Relaxed structures from a DFT study of a free-standing (001) film of 6 cation layers cut from monoclinic (P21/c) ZrO2; 2×1 cell, bare

They can include metastable forms, forms that only their symmetry keeps from distorting, and reference structures, such as a clean host or a free molecule. Many lattices were held, and may come from another functional. Learned potentials proposed many of the starting structures, and made any amorphous part.

A film (48 O and 24 Zr atoms), relaxed in r2SCAN+rVV10:
72
Lattice="10.2594 0 0 0 5.2336 0 0 0 29.3" pbc="T T F"
O 9.233 1.487 6.999
O 6.886 4.349 7.011
O 4.017 4.383 7.043
O 1.06 4.082 7.193
Zr 8.037 0.35 8.022
Zr 5.498 3.403 7.985
Zr 0.089 2.687 8.136
Zr 2.553 4.866 8.263
O 1.624 1.481 8.644
O 6.69 1.769 8.588
O 8.991 4.003 9.135
O 3.905 3.618 9.443
O 3.858 0.949 9.571
O 9.119 1.357 9.678
O 6.37 4.131 9.738
O 1.256 3.847 9.856
Zr 2.622 2.305 10.492
Zr 7.597 2.517 10.48
Zr 10.003 5.012 10.833
Zr 4.82 5 10.902
O 6.366 1.174 11.334
O 1.247 1.071 11.379
O 8.444 3.93 11.794
O 3.291 3.87 11.934
O 3.698 1.288 12.176
O 8.802 1.33 12.218
O 0.575 4.14 12.608
O 5.782 4.099 12.584
Zr 2.142 0.189 13.143
Zr 7.288 0.237 13.131
Zr 4.42 2.831 13.521
Zr 9.55 2.822 13.505
O 0.858 1.539 14.021
O 5.989 1.537 14.003
O 2.869 3.938 14.523
O 8.017 3.944 14.454
O 3.277 1.285 14.775
O 8.388 1.282 14.844
O 0.156 3.687 15.296
O 5.288 3.685 15.277
Zr 1.726 2.393 15.776
Zr 6.856 2.402 15.793
Zr 4.005 5.034 16.155
Zr 9.118 4.988 16.167
O 0.364 1.126 16.714
O 5.571 1.085 16.69
O 2.448 3.936 17.121
O 7.603 3.896 17.081
O 2.854 1.354 17.364
O 7.961 1.296 17.505
O 4.899 4.153 17.919
O 10.038 4.052 17.965
Zr 1.325 0.226 18.396
Zr 6.403 0.213 18.465
Zr 8.807 2.709 18.82
Zr 3.523 2.919 18.805
O 4.889 1.377 19.442
O 10.035 1.096 19.559
O 7.285 3.868 19.621
O 2.286 4.275 19.726
O 2.24 1.607 19.855
O 7.412 1.222 20.164
O 9.712 3.455 20.713
O 4.518 3.742 20.654
Zr 3.59 0.357 21.034
Zr 6.054 2.537 21.162
Zr 0.645 1.821 21.313
Zr 8.364 4.874 21.279
O 5.082 1.142 22.106
O 2.125 0.837 22.254
O 9.517 0.875 22.286
O 7.166 3.737 22.301

A film (48 O and 24 Zr atoms), relaxed in r2SCAN+rVV10:
72
Lattice="10.2594 0 0 0 5.2336 0 0 0 29.3" pbc="T T F"
O 4.119 1.498 6.99
O 9.25 1.496 6.996
O 1.343 4.167 7.278
O 6.474 4.167 7.28
Zr 2.887 0.224 7.895
Zr 8.016 0.223 7.9
Zr 0.159 2.788 8.11
Zr 5.288 2.786 8.109
O 1.622 1.51 8.672
O 6.751 1.511 8.673
O 3.719 3.909 9.023
O 8.849 3.909 9.027
O 4.023 1.224 9.58
O 9.151 1.224 9.591
O 0.947 3.603 10.014
O 6.075 3.601 10.016
Zr 2.557 2.38 10.493
Zr 7.684 2.38 10.499
Zr 4.85 4.991 10.83
Zr 9.976 4.986 10.833
O 1.302 1.003 11.306
O 6.437 1 11.306
O 3.281 3.903 11.786
O 8.411 3.9 11.789
O 3.683 1.335 12.166
O 8.81 1.332 12.19
O 0.532 4.203 12.682
O 5.657 4.216 12.686
Zr 2.153 0.209 13.121
Zr 7.277 0.213 13.138
Zr 4.414 2.826 13.503
Zr 9.542 2.828 13.509
O 0.882 1.574 13.967
O 6.018 1.588 13.958
O 2.858 3.924 14.467
O 7.99 3.922 14.464
O 3.277 1.262 14.773
O 8.392 1.256 14.832
O 0.124 3.643 15.323
O 5.247 3.626 15.325
Zr 1.726 2.379 15.763
Zr 6.853 2.389 15.79
Zr 3.996 5.014 16.146
Zr 9.104 4.972 16.171
O 5.579 1.044 16.664
O 0.377 1.085 16.675
O 2.436 3.92 17.099
O 7.584 3.881 17.092
O 2.85 1.344 17.361
O 7.961 1.286 17.499
O 4.874 4.156 17.942
O 10.019 4.047 17.975
Zr 1.316 0.215 18.387
Zr 6.395 0.199 18.461
Zr 8.786 2.704 18.825
Zr 3.511 2.9 18.799
O 4.884 1.368 19.435
O 10.032 1.106 19.538
O 7.259 3.859 19.632
O 2.267 4.256 19.712
O 2.233 1.586 19.852
O 7.405 1.211 20.162
O 9.69 3.447 20.72
O 4.485 3.712 20.673
Zr 3.575 0.336 21.033
Zr 6.034 2.519 21.163
Zr 0.635 1.812 21.302
Zr 8.338 4.857 21.29
O 5.076 1.11 22.1
O 2.111 0.822 22.249
O 9.508 0.863 22.274
O 7.145 3.715 22.31

A film (48 O and 24 Zr atoms), relaxed in r2SCAN+rVV10:
72
Lattice="10.2594 0 0 0 5.2336 0 0 0 29.3" pbc="T T F"
O 4.131 1.513 7
O 9.261 1.513 7
O 1.342 4.187 7.307
O 6.472 4.187 7.307
Zr 2.898 0.237 7.906
Zr 8.028 0.237 7.906
Zr 0.162 2.796 8.128
Zr 5.292 2.796 8.128
O 1.643 1.536 8.671
O 6.773 1.536 8.671
O 3.718 3.919 9.042
O 8.848 3.919 9.042
O 4.04 1.232 9.591
O 9.17 1.232 9.591
O 0.934 3.589 10.053
O 6.064 3.589 10.053
Zr 2.57 2.392 10.502
Zr 7.699 2.392 10.502
Zr 4.852 5.001 10.849
Zr 9.982 5.001 10.849
O 1.336 0.985 11.288
O 6.466 0.985 11.288
O 3.279 3.912 11.803
O 8.409 3.912 11.803
O 3.7 1.351 12.184
O 8.829 1.351 12.184
O 0.508 4.265 12.732
O 5.638 4.265 12.732
Zr 2.161 0.231 13.135
Zr 7.291 0.231 13.135
Zr 4.414 2.842 13.519
Zr 9.543 2.842 13.519
O 0.933 1.651 13.917
O 6.063 1.651 13.917
O 2.857 3.953 14.48
O 7.987 3.953 14.48
O 3.293 1.281 14.82
O 8.423 1.281 14.82
O 0.087 3.582 15.383
O 5.217 3.582 15.383
Zr 1.737 2.392 15.782
Zr 6.867 2.392 15.782
Zr 3.989 5.004 16.165
Zr 9.119 5.004 16.165
O 0.512 0.97 16.568
O 5.642 0.97 16.568
O 2.451 3.884 17.116
O 7.58 3.884 17.116
O 2.87 1.323 17.497
O 8 1.323 17.497
O 4.814 4.25 18.011
O 9.944 4.25 18.011
Zr 1.297 0.234 18.451
Zr 6.427 0.234 18.451
Zr 3.58 2.843 18.798
Zr 8.71 2.843 18.798
O 0.086 1.647 19.247
O 5.216 1.647 19.247
O 2.11 4.003 19.709
O 7.24 4.003 19.709
O 2.433 1.317 20.258
O 7.562 1.317 20.258
O 4.507 3.701 20.628
O 9.637 3.701 20.628
Zr 0.859 2.441 21.172
Zr 5.989 2.441 21.172
Zr 3.252 4.999 21.394
Zr 8.382 4.999 21.394
O 4.809 1.05 21.992
O 9.938 1.05 21.992
O 2.019 3.725 22.3
O 7.149 3.725 22.3
